Relaxed structures from a DFT study of a Si vacancy near the interface of SiO2 on Si0.75Ge0.25(001) strained to Si

They can include metastable forms and reference structures, such as a clean host or a free molecule. Learned potentials proposed many of the starting structures, and made any amorphous part.

A periodic cell (Ge20H6O69Si112, charge -4), relaxed in r2SCAN:
207
Lattice="10.8886 0 0 0 10.8886 0 0.5327 0.1803 30.2467" pbc="T T T"
O 2.844 8.191 0.126
O 8.391 2.652 0.319
Si 4.484 4.088 0.726
Si 1.72 7.084 0.651
Si 3.97 9.302 0.65
Si 1.316 1.328 0.758
Si 7.494 7.327 0.825
Si 9.159 9.076 0.838
Si 7.394 1.475 0.942
Si 9.516 3.655 1.025
Si 2.869 0.048 1.945
Si 2.87 5.406 1.893
Si 8.38 5.466 2.043
Si 0.143 8.194 1.985
Si 5.61 8.204 1.964
Si 5.76 2.72 2.128
Si 8.559 10.833 2.333
Si 0.05 2.377 2.424
Si 4.203 1.418 3.349
Si 1.501 4.046 3.302
Si 4.219 6.811 3.293
Si 9.715 6.836 3.406
Si 6.886 9.582 3.397
Ge 1.276 9.803 3.388
Si 7.133 4.04 3.482
Si 10.213 0.728 4.158
Si 2.809 8.274 4.615
Si 2.841 2.773 4.73
Ge 5.583 5.436 4.747
Si 8.303 8.243 4.717
Ge 5.517 0.04 4.787
Si 8.527 2.557 4.829
Ge 0.142 5.409 4.76
Ge 1.229 1.39 5.902
Si 9.606 9.806 5.923
Si 4.152 4.132 6.136
Ge 1.498 6.92 6.095
Ge 6.933 6.907 6.141
Si 4.096 9.561 6.118
Ge 6.903 1.474 6.188
Si 9.633 4.094 6.202
Si 10.927 8.362 7.347
Si 2.688 0.083 7.377
Si 0.133 2.78 7.533
Si 5.493 2.826 7.531
Si 2.827 5.52 7.51
Si 8.276 5.497 7.508
Si 5.492 8.26 7.507
Si 8.255 10.917 7.513
Si 4.077 1.436 8.778
Si 9.629 6.944 8.772
Si 1.431 9.585 8.801
Si 9.597 1.438 8.864
Si 1.483 4.139 8.871
Si 6.918 4.14 8.872
Si 4.162 6.893 8.882
Si 6.877 9.593 8.872
Ge 5.44 0.087 10.195
Si 2.835 2.794 10.228
Si 8.263 2.798 10.241
Ge 10.958 5.512 10.188
Si 8.256 8.224 10.175
Si 2.791 8.271 10.2
Ge 10.937 10.903 10.235
Ge 5.522 5.481 10.254
Ge 1.476 1.421 11.632
Si 9.615 4.139 11.631
Ge 1.478 6.864 11.639
Si 9.549 9.521 11.615
Si 4.097 9.628 11.625
Ge 6.838 1.474 11.658
Si 4.173 4.1 11.659
Ge 6.937 6.885 11.656
Si 5.486 8.29 12.931
Si 8.174 10.857 12.938
Si 10.968 2.785 12.976
Si 2.866 5.456 13.014
Si 8.289 5.463 13.044
Si 10.876 8.165 12.967
Si 5.464 2.825 13.124
Si 2.801 10.937 13.084
Si 9.557 1.335 14.196
Si 1.514 4.08 14.346
Si 4.215 6.927 14.315
Si 1.367 9.474 14.279
Si 6.929 4.162 14.449
Si 9.589 6.85 14.442
Si 6.822 9.559 14.376
Si 4.113 1.462 14.512
Si 10.811 10.77 15.522
Si 8.317 2.676 15.642
Si 2.753 8.191 15.644
Ge 11.03 5.433 15.739
Si 8.211 8.251 15.742
Ge 5.705 5.756 15.777
Si 2.964 3.005 15.881
Ge 5.507 10.942 15.855
O 0.983 0.868 16.32
Si 10.013 3.649 16.92
Si 4.146 4.631 17.023
Si 1.754 6.593 17.041
Si 9.342 9.782 17.031
Si 7.234 1.188 17.091
Si 3.909 9.615 17.071
Si 0.745 2.046 17.394
O 2.256 2.651 17.402
Ge 6.886 7.186 17.453
O 2.969 5.636 17.613
O 8.299 10.931 17.626
H 2.992 10.521 17.823
O 4.951 4.02 18.323
H 9.592 4.018 18.287
O 6.743 2.037 18.42
O 1.044 7.238 18.375
O 9.92 9.002 18.385
Si 5.3 8.551 18.578
O 11.18 1.318 18.785
Si 6.254 3.434 19.061
Si 10.577 7.702 19.098
O 7.487 4.493 19.168
O 9.539 6.445 19.182
Si 7.95 6.057 19.355
O 5.902 9.839 19.457
O 4.746 7.533 19.782
Si 10.887 1.276 20.351
O 5.776 3.133 20.575
O 11.022 8.158 20.601
O 9.296 1.197 20.723
Si 5.615 10.405 20.939
O 0.665 10.801 20.949
O 4.621 0.787 21.017
O 0.616 2.613 21
O 7.748 6.326 20.984
O 3.216 2.949 21.3
Si 4.576 7.669 21.382
Si 4.694 2.344 21.457
Si 10.91 9.444 21.56
O 7.01 10.9 21.572
O 1.586 4.97 21.698
Si 8.569 0.25 21.827
O 3.058 7.255 21.77
O 4.923 9.205 21.799
O 9.328 9.709 21.833
Si 1.753 3.349 21.862
O 5.541 6.694 22.239
Si 7.037 6.107 22.421
Si 2.34 6.077 22.606
O 6.987 4.541 22.875
O 5.223 2.514 22.986
O 0.775 9.166 22.958
O 8.73 0.933 23.275
O 1.51 2.851 23.38
O 3.466 5.246 23.418
O 7.75 6.916 23.642
O 1.338 6.718 23.693
Si 6.213 3.479 23.834
H 1.958 3.276 24.119
Si 0.675 8.112 24.176
O 10.028 7.817 24.502
Si 8.119 1.187 24.742
O 7.219 2.535 24.673
O 5.35 4.323 24.91
Si 3.943 5.106 24.951
Si 8.625 7.211 24.977
O 7.229 10.78 25.188
O 1.41 8.7 25.465
O 2.772 4.212 25.634
O 4.122 6.57 25.594
O 9.382 1.445 25.71
O 8.863 5.828 25.795
O 7.961 8.337 25.94
O 5.464 8.852 26.057
Si 6.927 9.558 26.233
H 2.873 10.608 26.201
O 0.828 2.626 26.442
Si 4.571 7.655 26.724
Si 2.15 9.438 26.711
Si 10.199 2.199 26.888
Si 2.103 3.499 26.939
O 9.395 3.576 27.201
Si 9.04 5.162 27.277
O 3.229 8.356 27.295
O 3.235 2.545 27.58
O 5.326 4.151 27.686
O 7.042 10.208 27.705
O 5.424 6.822 27.821
O 1.05 9.913 27.784
O 1.671 4.663 27.945
O 7.633 5.355 28.027
O 10.252 5.925 28.039
O 10.323 1.134 28.088
O 5.543 1.473 28.089
Si 4.656 2.804 28.331
Si 6.065 5.432 28.389
Si 6.27 0.211 28.843
Si 0.638 5.43 28.943
Si 11.031 10.755 28.855
O 9.93 9.764 29.487
O 5.155 10.144 29.51
O 1.451 6.673 29.553
H 7.734 7.29 29.629
O 7.337 0.808 29.882
O 4.454 3.131 29.889
O 1.054 0.409 30.042
H 2.269 2.541 30.043
O 10.995 4.366 30.014
O 5.845 5.328 29.98

A periodic cell (Ge20H6O69Si112, charge -4), relaxed in r2SCAN:
207
Lattice="10.8886 0 0 0 10.8886 0 0.5327 0.1803 30.2467" pbc="T T T"
O 2.919 7.939 0.011
O 8.366 2.64 0.269
Si 1.678 6.991 0.577
H 2.809 1.093 0.659
Si 4.348 4.094 0.735
Si 7.249 1.529 0.812
Si 9.569 3.644 0.814
Si 7.588 7.364 0.754
Si 3.776 9.135 0.829
Si 9.259 9.115 0.778
Si 1.479 0.743 1.187
Si 2.839 5.423 1.943
Si 8.484 5.487 1.933
Si 5.682 8.18 1.925
Si 0.26 8.263 1.929
Si 5.644 2.702 2.096
Si 8.363 10.851 2.123
Si 0.241 2.522 2.165
Si 2 9.814 2.657
Si 4.076 1.282 3.237
Si 7.048 4.159 3.324
Si 4.292 6.812 3.266
Si 9.814 6.871 3.331
Si 1.56 4.056 3.381
Si 6.899 9.563 3.413
Si 9.709 1.288 3.542
Si 2.98 8.396 4.454
Ge 0.341 10.728 4.642
Ge 5.542 0.109 4.733
Si 2.975 2.748 4.714
Si 8.377 2.806 4.728
Ge 0.207 5.472 4.749
Ge 5.612 5.461 4.724
Si 8.385 8.234 4.684
Ge 1.624 7.008 5.996
Ge 1.529 1.407 6.094
Ge 6.989 1.466 6.134
Si 4.238 4.125 6.136
Ge 7.016 6.89 6.116
Si 4.22 9.577 6.098
Si 9.716 9.586 6.103
Si 9.707 4.119 6.152
Si 8.362 0.047 7.487
Si 0.177 2.776 7.513
Si 5.598 2.809 7.522
Si 8.354 5.475 7.506
Si 2.922 5.561 7.454
Si 0.164 8.233 7.464
Si 5.592 8.253 7.488
Si 2.886 10.927 7.491
Si 4.226 1.432 8.838
Si 1.559 4.16 8.82
Si 9.71 6.864 8.835
Si 1.534 9.561 8.846
Si 6.974 9.6 8.849
Si 9.68 1.434 8.872
Si 7 4.126 8.876
Si 4.245 6.901 8.871
Ge 5.568 0.074 10.236
Si 2.912 2.809 10.202
Si 8.344 2.791 10.25
Ge 5.596 5.479 10.245
Ge 11.049 5.464 10.229
Si 8.339 8.221 10.166
Si 2.889 8.254 10.233
Ge 11.02 10.895 10.243
Ge 1.558 1.431 11.622
Si 9.622 9.514 11.617
Si 4.188 9.625 11.643
Ge 6.937 1.474 11.694
Si 4.238 4.106 11.654
Si 9.691 4.114 11.658
Ge 1.56 6.851 11.663
Ge 7.009 6.89 11.65
Si 5.559 8.277 12.946
Si 11.048 2.764 12.993
Si 2.939 5.442 13.036
Si 8.354 5.464 13.041
Si 10.94 8.156 12.971
Si 8.258 10.84 12.954
Si 5.52 2.824 13.124
Si 2.877 10.946 13.081
Si 9.632 1.322 14.207
Si 4.276 6.924 14.329
Si 1.434 9.477 14.271
Si 1.584 4.066 14.368
Si 6.987 4.164 14.445
Si 9.644 6.85 14.448
Si 6.889 9.554 14.384
Si 4.166 1.476 14.523
Si 10.879 10.76 15.533
Si 8.376 2.674 15.63
Si 2.805 8.19 15.648
Ge 11.088 5.43 15.741
Ge 5.758 5.749 15.792
Si 8.258 8.24 15.758
Ge 5.565 10.948 15.847
Si 3.005 2.988 15.928
O 1.035 0.86 16.346
Si 10.059 3.653 16.92
Si 4.194 4.628 17.041
Si 9.393 9.779 17.033
Si 7.291 1.193 17.084
Si 1.801 6.594 17.054
Si 3.953 9.636 17.056
Si 0.769 2.035 17.418
O 2.283 2.641 17.447
Ge 6.914 7.199 17.473
O 3.021 5.642 17.622
O 8.352 10.932 17.622
H 3.035 10.549 17.797
O 5.004 4.031 18.344
H 9.619 4.028 18.279
O 6.81 2.057 18.406
O 1.082 7.23 18.39
O 9.97 9.004 18.388
Si 5.316 8.578 18.58
O 11.134 1.291 18.781
Si 6.313 3.442 19.068
Si 10.616 7.705 19.109
O 7.536 4.51 19.194
O 9.57 6.456 19.203
Si 7.979 6.08 19.369
O 5.905 9.868 19.466
O 4.722 7.569 19.77
Si 10.87 1.293 20.358
O 5.838 3.114 20.576
O 11.049 8.173 20.611
O 9.294 1.245 20.805
O 0.636 2.65 20.921
Si 5.599 10.435 20.945
O 4.601 0.818 21.026
O 7.743 6.384 20.986
O 0.649 10.824 20.97
O 3.242 3.028 21.205
Si 4.696 2.385 21.431
Si 4.543 7.701 21.369
Si 10.889 9.46 21.564
O 6.988 10.941 21.584
O 1.559 5.003 21.661
Si 1.771 3.382 21.788
O 3.021 7.299 21.757
O 4.901 9.232 21.795
O 9.297 9.71 21.79
Si 8.549 0.255 21.863
O 5.503 6.708 22.208
Si 7.011 6.166 22.416
Si 2.298 6.111 22.581
O 6.993 4.598 22.871
O 5.179 2.593 22.971
O 0.705 9.187 22.986
O 1.551 2.822 23.284
O 8.685 0.837 23.36
O 3.435 5.274 23.372
O 7.675 7.021 23.633
O 1.284 6.737 23.669
Si 6.197 3.535 23.813
H 2.024 3.202 24.034
Si 0.612 8.116 24.189
O 9.972 7.813 24.548
O 7.186 2.559 24.635
Si 8.013 1.171 24.788
O 5.348 4.399 24.888
Si 3.89 5.086 24.904
Si 8.527 7.283 24.994
O 7.051 10.831 25.267
O 2.773 4.071 25.5
O 1.352 8.702 25.477
O 3.933 6.521 25.619
O 9.231 1.397 25.819
O 8.676 5.872 25.783
O 5.367 8.749 25.943
O 7.892 8.429 25.964
H 2.903 10.595 26.059
O 0.68 2.669 26.279
Si 6.749 9.561 26.257
Si 4.463 7.615 26.698
Si 2.145 9.489 26.657
Si 1.943 3.54 26.795
Si 10.111 2.239 26.884
O 9.311 3.626 27.16
Si 8.89 5.193 27.251
O 3.182 8.399 27.293
O 2.935 2.608 27.649
O 1.483 4.847 27.596
O 5.134 4.109 27.703
O 1.105 10.076 27.728
O 5.322 6.785 27.788
O 6.641 10.147 27.762
O 7.483 5.286 28.013
O 10.069 6.025 28.003
O 10.38 1.265 28.138
O 5.172 1.446 28.176
Si 4.364 2.828 28.386
Si 5.917 5.384 28.376
Si 0.526 5.47 28.754
Si 5.965 0.219 28.922
Si 11.127 10.879 28.856
O 1.386 6.601 29.488
O 10.034 9.853 29.454
H 7.799 7.34 29.56
O 7.168 0.912 29.738
O 10.944 4.271 29.708
O 4.922 10.266 29.812
O 4.107 3.256 29.912
O 1.188 0.509 30.028
O 5.735 5.301 29.971

A periodic cell (Ge20H6O69Si112, charge -3, net moment 1 μB), relaxed in r2SCAN:
207
Lattice="10.8886 0 0 0 10.8886 0 0.5327 0.1803 30.2467" pbc="T T T"
O 2.843 8.179 0.137
O 8.386 2.643 0.322
Si 1.715 7.071 0.642
Si 3.968 9.295 0.642
Si 1.307 1.315 0.747
Si 4.479 4.081 0.715
Si 7.487 7.316 0.816
Si 9.155 9.066 0.826
Si 7.39 1.464 0.936
Si 9.512 3.651 1.015
Si 2.864 0.042 1.939
Si 2.865 5.396 1.891
Si 8.37 5.46 2.04
Si 0.139 8.184 1.976
Si 5.607 8.194 1.96
Si 5.753 2.71 2.121
Si 8.552 10.82 2.328
Si 0.051 2.377 2.416
Si 4.196 1.411 3.345
Si 1.496 4.042 3.304
Si 4.21 6.805 3.288
Si 9.708 6.83 3.401
Si 6.878 9.573 3.397
Ge 1.265 9.798 3.375
Si 7.115 4.037 3.475
Si 10.202 0.723 4.131
Si 2.796 8.272 4.614
Si 2.833 2.762 4.735
Ge 5.571 5.434 4.745
Si 8.295 8.237 4.722
Ge 5.511 0.037 4.785
Si 8.517 2.553 4.822
Ge 0.138 5.407 4.758
Ge 1.216 1.372 5.895
Si 9.602 9.8 5.922
Si 4.145 4.125 6.133
Ge 1.49 6.915 6.092
Ge 6.923 6.897 6.136
Si 4.09 9.557 6.113
Ge 6.897 1.468 6.182
Si 9.628 4.089 6.194
Si 10.924 8.356 7.346
Si 2.682 0.078 7.375
Si 5.491 2.821 7.528
Si 11.015 2.772 7.527
Si 2.82 5.517 7.507
Si 8.27 5.492 7.503
Si 5.489 8.255 7.502
Si 8.248 10.916 7.51
Si 4.072 1.432 8.774
Si 9.623 6.936 8.769
Si 1.423 9.582 8.802
Si 9.593 1.432 8.864
Si 1.473 4.135 8.866
Si 6.912 4.137 8.873
Si 4.158 6.887 8.88
Si 6.869 9.591 8.867
Ge 5.437 0.086 10.194
Si 2.832 2.795 10.227
Si 8.258 2.794 10.248
Ge 10.953 5.51 10.188
Si 8.252 8.223 10.174
Si 2.787 8.268 10.208
Ge 10.939 10.907 10.238
Ge 5.524 5.485 10.258
Ge 1.478 1.421 11.632
Si 9.613 4.14 11.634
Ge 1.469 6.859 11.635
Si 9.549 9.524 11.611
Si 4.1 9.627 11.627
Ge 6.83 1.468 11.655
Si 4.173 4.105 11.658
Ge 6.937 6.885 11.656
Si 5.496 8.292 12.937
Si 8.172 10.865 12.941
Si 10.977 2.784 12.981
Si 2.865 5.469 13.016
Si 8.29 5.471 13.049
Si 10.881 8.164 12.969
Si 5.473 2.825 13.125
Si 2.803 10.945 13.088
Si 9.559 1.34 14.199
Si 4.22 6.933 14.319
Si 1.369 9.48 14.282
Si 1.514 4.09 14.352
Si 6.825 9.566 14.384
Si 4.122 1.461 14.52
Si 6.931 4.168 14.455
Si 9.594 6.849 14.451
Si 10.824 10.783 15.532
Si 8.321 2.685 15.651
Si 2.758 8.198 15.651
Ge 11.039 5.442 15.753
Ge 5.714 5.768 15.787
Si 8.214 8.254 15.756
Si 2.97 3.012 15.89
Ge 5.516 10.948 15.868
O 0.994 0.888 16.313
Si 10.02 3.656 16.929
Si 4.156 4.637 17.03
Si 9.352 9.789 17.041
Si 7.243 1.195 17.102
Si 1.765 6.602 17.052
Si 3.914 9.622 17.078
Si 0.752 2.052 17.406
O 2.261 2.662 17.404
Ge 6.891 7.195 17.464
O 2.979 5.643 17.614
O 8.311 10.94 17.627
H 2.992 10.533 17.817
O 4.962 4.023 18.323
H 9.596 4.028 18.294
O 6.751 2.043 18.424
O 1.054 7.246 18.381
O 9.935 9.007 18.384
Si 5.303 8.562 18.591
O 11.181 1.31 18.782
Si 6.262 3.441 19.07
Si 10.587 7.709 19.108
O 7.495 4.502 19.158
O 9.547 6.453 19.177
Si 7.962 6.061 19.36
O 5.904 9.854 19.454
O 4.757 7.537 19.785
Si 10.893 1.281 20.354
O 5.785 3.143 20.58
O 11.029 8.165 20.606
O 9.303 1.207 20.725
Si 5.619 10.418 20.941
O 4.626 0.8 21.013
O 0.63 2.624 20.978
O 7.748 6.332 20.98
O 0.672 10.807 20.951
O 3.225 2.965 21.294
Si 4.582 7.677 21.388
Si 4.699 2.355 21.462
Si 10.914 9.452 21.568
O 7.016 10.913 21.565
O 1.59 4.98 21.693
Si 8.574 0.258 21.828
O 3.065 7.261 21.767
O 4.926 9.216 21.795
O 9.33 9.715 21.827
Si 1.759 3.359 21.854
O 5.55 6.705 22.243
Si 7.044 6.114 22.425
Si 2.345 6.083 22.606
O 6.992 4.548 22.876
O 5.228 2.522 22.988
O 0.773 9.172 22.966
O 8.733 0.934 23.278
O 1.507 2.851 23.366
O 3.47 5.248 23.415
O 7.769 6.924 23.633
O 1.345 6.725 23.692
Si 6.219 3.486 23.837
H 1.956 3.268 24.109
Si 0.684 8.116 24.183
O 10.041 7.816 24.525
Si 8.116 1.187 24.743
O 7.224 2.54 24.675
O 5.355 4.331 24.913
Si 3.943 5.106 24.949
Si 8.631 7.213 24.98
O 7.22 10.783 25.186
O 1.429 8.709 25.465
O 2.774 4.205 25.628
O 4.112 6.568 25.599
O 9.377 1.432 25.718
O 8.851 5.826 25.796
O 7.96 8.34 25.936
O 5.461 8.848 26.055
Si 6.922 9.556 26.227
H 2.881 10.617 26.227
O 0.826 2.619 26.434
Si 4.569 7.653 26.725
Si 2.157 9.44 26.719
Si 10.199 2.194 26.886
Si 2.101 3.491 26.929
O 9.396 3.572 27.2
Si 9.035 5.156 27.273
O 3.233 8.356 27.308
O 3.231 2.537 27.576
O 5.322 4.146 27.687
O 7.038 10.202 27.703
O 5.426 6.819 27.821
O 1.048 9.904 27.791
O 1.668 4.652 27.941
O 7.633 5.344 28.036
O 10.247 5.921 28.037
O 10.33 1.135 28.095
O 5.543 1.471 28.095
Si 4.649 2.799 28.325
Si 6.063 5.427 28.385
Si 6.267 0.203 28.837
Si 0.635 5.422 28.931
Si 11.024 10.746 28.851
O 1.449 6.664 29.548
O 9.916 9.756 29.481
O 5.15 10.138 29.508
H 7.73 7.283 29.62
O 7.332 0.789 29.889
O 4.441 3.126 29.887
H 2.256 2.518 30.021
O 10.993 4.364 30.014
O 5.839 5.325 29.979
O 1.033 0.384 30.062

A periodic cell (Ge20H6O69Si112, charge -3, net moment 1 μB), relaxed in r2SCAN:
207
Lattice="10.8886 0 0 0 10.8886 0 0.5327 0.1803 30.2467" pbc="T T T"
O 2.931 7.918 0.024
O 8.373 2.626 0.289
Si 1.686 6.973 0.582
H 2.818 1.096 0.675
Si 4.356 4.084 0.739
Si 7.254 1.515 0.82
Si 9.581 3.63 0.82
Si 7.6 7.35 0.761
Si 3.793 9.111 0.831
Si 9.272 9.105 0.786
Si 1.488 0.736 1.195
Si 8.495 5.476 1.944
Si 5.695 8.162 1.936
Si 0.276 8.251 1.936
Si 2.847 5.409 1.953
Si 5.651 2.692 2.102
Si 8.37 10.839 2.133
Si 0.247 2.507 2.181
Si 2.04 9.793 2.638
Si 4.088 1.269 3.246
Si 7.053 4.147 3.332
Si 4.298 6.797 3.275
Si 9.826 6.862 3.341
Si 1.567 4.043 3.391
Si 6.906 9.55 3.424
Si 9.716 1.269 3.556
Si 2.988 8.387 4.461
Ge 5.551 0.099 4.744
Si 2.979 2.731 4.727
Si 8.384 2.793 4.738
Ge 5.617 5.448 4.732
Si 8.393 8.222 4.701
Ge 0.346 10.706 4.655
Ge 0.217 5.462 4.761
Ge 1.63 7.002 6.002
Ge 1.529 1.39 6.101
Ge 6.996 1.455 6.142
Si 4.244 4.113 6.144
Ge 7.019 6.874 6.122
Si 4.229 9.567 6.107
Si 9.718 9.578 6.122
Si 9.715 4.108 6.16
Si 0.188 2.764 7.521
Si 5.608 2.798 7.531
Si 8.36 5.467 7.514
Si 2.929 5.557 7.461
Si 0.174 8.223 7.476
Si 5.604 8.242 7.496
Si 2.891 10.919 7.499
Si 8.366 10.93 7.503
Si 4.232 1.424 8.845
Si 1.566 4.153 8.826
Si 9.718 6.852 8.844
Si 9.689 1.423 8.888
Si 7.004 4.12 8.888
Si 4.255 6.891 8.883
Si 1.539 9.554 8.86
Si 6.978 9.593 8.86
Ge 5.572 0.066 10.247
Si 2.923 2.806 10.215
Ge 11.057 5.456 10.24
Si 8.349 8.215 10.18
Si 8.351 2.784 10.272
Ge 5.61 5.478 10.262
Si 2.898 8.247 10.253
Ge 11.038 10.896 10.262
Ge 1.574 1.429 11.637
Si 9.636 9.515 11.626
Ge 6.937 1.461 11.698
Si 4.252 4.107 11.668
Si 9.702 4.112 11.675
Ge 1.562 6.84 11.668
Ge 7.02 6.885 11.663
Si 4.201 9.619 11.661
Si 11.07 2.762 13.014
Si 10.961 8.153 12.987
Si 5.582 8.277 12.967
Si 8.268 10.848 12.968
Si 5.544 2.822 13.14
Si 2.951 5.452 13.051
Si 8.369 5.469 13.06
Si 2.891 10.951 13.102
Si 9.646 1.325 14.224
Si 4.295 6.926 14.348
Si 1.447 9.481 14.29
Si 1.595 4.077 14.389
Si 6.906 9.559 14.406
Si 4.19 1.47 14.547
Si 7.002 4.17 14.465
Si 9.664 6.847 14.471
Si 10.902 10.772 15.558
Si 8.395 2.682 15.654
Si 2.824 8.196 15.669
Ge 11.109 5.439 15.771
Ge 5.78 5.757 15.816
Si 8.276 8.242 15.787
Si 3.025 2.995 15.95
Ge 5.591 10.951 15.875
O 1.058 0.88 16.352
Si 10.079 3.66 16.944
Si 7.314 1.2 17.111
Si 4.216 4.633 17.065
Si 1.824 6.605 17.081
Si 3.974 9.64 17.076
Si 9.416 9.784 17.06
Si 0.788 2.04 17.444
O 2.302 2.649 17.461
Ge 6.935 7.203 17.497
O 3.042 5.649 17.639
O 8.377 10.941 17.639
H 3.052 10.559 17.804
H 9.636 4.039 18.3
O 6.829 2.063 18.425
O 5.028 4.035 18.36
O 1.105 7.24 18.411
O 9.995 9.008 18.405
Si 5.335 8.584 18.605
O 11.149 1.282 18.791
Si 6.334 3.447 19.093
Si 10.639 7.712 19.137
O 7.558 4.516 19.201
O 9.593 6.462 19.215
Si 8.005 6.081 19.396
O 5.924 9.876 19.477
O 4.743 7.57 19.782
Si 10.892 1.294 20.376
O 5.859 3.121 20.596
O 11.069 8.179 20.634
O 9.317 1.25 20.821
O 0.663 2.657 20.913
O 4.623 0.823 21.033
O 7.762 6.383 21.005
Si 5.619 10.441 20.961
O 0.673 10.826 20.985
O 3.264 3.033 21.216
Si 4.561 7.701 21.386
Si 4.715 2.388 21.451
Si 10.911 9.467 21.591
O 7.011 10.945 21.591
O 1.58 5.008 21.664
Si 1.791 3.388 21.794
O 3.039 7.302 21.768
O 4.922 9.234 21.804
O 9.319 9.718 21.809
Si 8.569 0.262 21.882
O 5.522 6.706 22.218
Si 7.028 6.163 22.437
Si 2.313 6.114 22.592
O 7.01 4.595 22.889
O 5.198 2.59 22.989
O 0.725 9.194 23.011
O 1.56 2.822 23.285
O 8.695 0.847 23.377
O 3.448 5.276 23.385
O 7.69 7.02 23.65
O 1.296 6.738 23.676
Si 6.213 3.534 23.835
H 2.03 3.194 24.041
Si 0.627 8.114 24.208
O 9.986 7.813 24.563
O 7.196 2.558 24.662
Si 8.02 1.168 24.807
O 5.359 4.402 24.903
Si 3.898 5.082 24.918
Si 8.542 7.282 25.012
O 7.056 10.825 25.277
O 2.783 4.059 25.508
O 1.368 8.691 25.499
O 3.933 6.512 25.641
O 9.235 1.382 25.843
O 8.69 5.87 25.8
O 7.905 8.427 25.982
O 5.378 8.737 25.951
H 2.913 10.594 26.075
O 0.688 2.656 26.283
Si 6.756 9.554 26.267
Si 4.473 7.609 26.713
Si 2.16 9.485 26.673
Si 1.949 3.529 26.798
Si 10.121 2.231 26.896
O 9.325 3.62 27.176
Si 8.898 5.185 27.264
O 3.199 8.399 27.315
O 1.483 4.837 27.598
O 2.936 2.601 27.664
O 5.137 4.101 27.716
O 1.118 10.068 27.748
O 5.333 6.779 27.804
O 6.643 10.139 27.774
O 7.49 5.271 28.027
O 10.071 6.016 28.03
O 10.395 1.263 28.157
O 5.173 1.436 28.194
Si 4.366 2.82 28.395
Si 5.924 5.375 28.385
Si 0.533 5.455 28.761
Si 5.968 0.21 28.93
Si 11.137 10.873 28.866
O 1.398 6.582 29.498
O 10.042 9.848 29.469
H 7.809 7.324 29.569
O 10.96 4.256 29.723
O 7.171 0.898 29.753
O 4.928 10.256 29.83
O 4.111 3.247 29.924
O 1.192 0.496 30.049
O 5.742 5.293 29.983
